Relaxed surfaces of AgGe2As3 (Cc)

Miller indices refer to the conventional cell with roughly a = 7.1 Å, b = 12.4 Å, c = 7.1 Å, beta = 108.0°. A slab's termination, or an adsorbate's site, needn't be the most stable one. Unless it was free, the lattice is the bulk crystal's, which may come from another functional.

A (001) slab with C added as an adsorbate (Ag4As12CGe8), relaxed in RPBE with the first 18 atoms held:
25
Lattice="7.1915 0 0 3.5958 6.2998 0 0 0 25.5033" pbc="T T F"
Ge 5.429 0.95 5.603
Ge 1.81 3.01 6.395
Ag 5.388 5.182 6.426
As 3.14 1.047 6.692
As 6.552 2.904 6.852
As 10.038 5.231 6.875
Ag 2.801 1.029 9.353
Ge 6.416 3.089 9.376
Ge 9.862 5.246 9.393
As 7.531 0.991 10.246
As 3.969 3.209 10.2
As 7.536 5.139 10.182
Ge 7.364 1.054 12.797
Ge 3.918 3.211 12.779
Ag 7.495 5.271 12.757
As 5.039 1.161 13.586
As 8.663 3.091 13.603
As 5.033 5.309 13.65
As 5.66 2.19 15.875
Ge 8.295 2.162 16.011
Ge 4.637 4.8 16.094
Ag 8.28 6.286 16.842
C 2.877 4.904 16.885
As 2.161 0.301 17.362
As 8.826 3.947 17.797

A (001) slab with C added as an adsorbate (Ag4As12CGe8), relaxed in RPBE with the first 18 atoms held:
25
Lattice="7.1915 0 0 3.5958 6.2998 0 0 0 25.5033" pbc="T T F"
Ge 5.429 0.95 5.603
Ge 1.81 3.01 6.395
Ag 5.388 5.182 6.426
As 3.14 1.047 6.692
As 6.552 2.904 6.852
As 10.038 5.231 6.875
Ag 2.801 1.029 9.353
Ge 6.416 3.089 9.376
Ge 9.862 5.246 9.393
As 7.531 0.991 10.246
As 3.969 3.209 10.2
As 7.536 5.139 10.182
Ge 7.364 1.054 12.797
Ge 3.918 3.211 12.779
Ag 7.495 5.271 12.757
As 5.039 1.161 13.586
As 8.663 3.091 13.603
As 5.033 5.309 13.65
Ge 2.338 2.207 15.858
As 5.663 1.99 15.973
Ge 4.318 5.101 16.093
C 4.085 3.131 16.28
Ag 8.978 5.789 16.737
As 2.716 0.047 17.095
As 2.655 3.51 17.872

A (001) slab with C added as an adsorbate (Ag4As12CGe8), relaxed in RPBE with the first 18 atoms held:
25
Lattice="7.1915 0 0 3.5958 6.2998 0 0 0 25.5033" pbc="T T F"
As 1.911 0.318 5.722
As 9.528 4.254 5.775
Ag 4.433 0.014 6.291
Ge 8.39 2.364 6.974
Ge 4.499 4.673 6.953
As 5.709 2.273 7.063
As 5.039 1.161 9.418
As 8.663 3.091 9.4
As 5.033 5.309 9.353
Ge 7.364 1.054 10.207
Ge 3.918 3.211 10.224
Ag 7.495 5.271 10.246
As 7.531 0.991 12.757
As 3.969 3.209 12.804
As 7.536 5.139 12.821
Ag 2.801 1.029 13.65
Ge 6.416 3.089 13.628
Ge 9.862 5.246 13.61
As 6.506 3.049 16.139
As 3.432 1.472 16.164
As 3.024 5.113 16.151
Ag 5.699 5.525 16.634
C 5.246 1.726 16.69
Ge 1.824 3.182 17.29
Ge 5.142 0.157 17.879

A (001) slab with C added as an adsorbate (Ag4As12CGe8), relaxed in RPBE with the first 18 atoms held:
25
Lattice="7.1915 0 0 3.5958 6.2998 0 0 0 25.5033" pbc="T T F"
As 1.911 0.318 5.722
As 9.528 4.254 5.775
Ag 4.433 0.014 6.291
Ge 8.39 2.364 6.974
Ge 4.499 4.673 6.953
As 5.709 2.273 7.063
As 5.039 1.161 9.418
As 8.663 3.091 9.4
As 5.033 5.309 9.353
Ge 7.364 1.054 10.207
Ge 3.918 3.211 10.224
Ag 7.495 5.271 10.246
As 7.531 0.991 12.757
As 3.969 3.209 12.804
As 7.536 5.139 12.821
Ag 2.801 1.029 13.65
Ge 6.416 3.089 13.628
Ge 9.862 5.246 13.61
As 6.131 2.142 15.98
As 9.975 5.748 16.132
C 8.272 5.033 16.672
As 3.153 1.998 16.758
Ge 8.235 3.107 16.799
Ag 4.671 4.136 17.074
Ge 6.613 5.816 17.151

A (001) slab with C added as an adsorbate (Ag4As12CGe8), relaxed in RPBE with the first 18 atoms held:
25
Lattice="7.1915 0 0 3.5958 6.2998 0 0 0 25.5033" pbc="T T F"
Ge 5.429 0.95 5.603
Ge 1.81 3.01 6.395
Ag 5.388 5.182 6.426
As 3.14 1.047 6.692
As 6.552 2.904 6.852
As 10.038 5.231 6.875
Ag 2.801 1.029 9.353
Ge 6.416 3.089 9.376
Ge 9.862 5.246 9.393
As 7.531 0.991 10.246
As 3.969 3.209 10.2
As 7.536 5.139 10.182
Ge 7.364 1.054 12.797
Ge 3.918 3.211 12.779
Ag 7.495 5.271 12.757
As 5.039 1.161 13.586
As 8.663 3.091 13.603
As 5.033 5.309 13.65
C 5.976 1.373 15.333
Ge 3.819 6.224 15.822
As 6.071 3.158 15.968
Ge 8.565 3.059 16.187
Ag 4.22 0.61 16.615
As 9.509 5.005 17.339
As 1.801 0.987 17.397
